Relaxed crystal structures

SnReF6 (R-3), relaxed in r2SCAN:
{"group": "R-3", "cell": {"a": 7.117, "c": 7.144}, "sites": [["Sn", "3a", 0, 0, 0], ["Re", "3b", 0, 0, 0.5], ["F", "18f", 0.0652, 0.2364, 0.6757]]}

AuSnF6 (P-1), relaxed in r2SCAN:
{"group": "P-1", "cell": {"a": 5.158, "b": 5.141, "c": 5.631, "alpha": 68.85, "beta": 87.14, "gamma": 60.32}, "sites": [["Au", "1a", 0, 0, 0], ["Sn", "1f", 0.5, 0, 0.5], ["F", "2i", 0.1351, 0.1235, 0.2733], ["F", "2i", 0.2285, 0.1948, 0.7329], ["F", "2i", 0.4632, 0.4088, 0.2887]]}

AgSnF6 (I4/mmm), relaxed in r2SCAN:
{"group": "I4/mmm", "cell": {"a": 5.789, "c": 8.697}, "sites": [["Ag", "2a", 0, 0, 0], ["Sn", "2b", 0, 0, 0.5], ["F", "8h", 0.2569, 0.2569, 0], ["F", "4e", 0, 0, 0.2778]]}

PdSnF6 (Fm-3m), relaxed in r2SCAN:
{"group": "Fm-3m", "cell": {"a": 8.251}, "sites": [["Pd", "4a", 0, 0, 0], ["Sn", "4b", 0.5, 0.5, 0.5], ["F", "24e", 0.2614, 0, 0]]}

PdSnF6 (Fm-3m), relaxed in HSE06:
{"group": "Fm-3m", "cell": {"a": 8.269}, "sites": [["Pd", "4a", 0, 0, 0], ["Sn", "4b", 0.5, 0.5, 0.5], ["F", "24e", 0.2623, 0, 0]]}

AlSnF6 (R-3), relaxed in r2SCAN:
{"group": "R-3", "cell": {"a": 5.119, "c": 13.778}, "sites": [["Al", "3a", 0, 0, 0], ["Sn", "3b", 0, 0, 0.5], ["F", "18f", 0.2771, 0.2991, 0.076]]}

SnF3 (Pm-3m), no spin, relaxed in r2SCAN:
{"group": "Pm-3m", "cell": {"a": 4.267}, "sites": [["Sn", "1a", 0, 0, 0], ["F", "3d", 0.5, 0, 0]]}

PdSnF6 (I4/m), relaxed in r2SCAN:
{"group": "I4/m", "cell": {"a": 5.643, "c": 8.265}, "sites": [["Pd", "2a", 0, 0, 0], ["Sn", "2b", 0, 0, 0.5], ["F", "8h", 0.3311, 0.194, 0], ["F", "4e", 0, 0, 0.2617]]}

CrSnF6 (P-1), relaxed in r2SCAN:
{"group": "P-1", "cell": {"a": 5.196, "b": 5.271, "c": 5.529, "alpha": 63.23, "beta": 89.72, "gamma": 61.43}, "sites": [["Cr", "1a", 0, 0, 0], ["Sn", "1f", 0.5, 0, 0.5], ["F", "2i", 0.1347, 0.111, 0.2558], ["F", "2i", 0.2506, 0.1226, 0.7513], ["F", "2i", 0.3887, 0.4649, 0.2673]]}
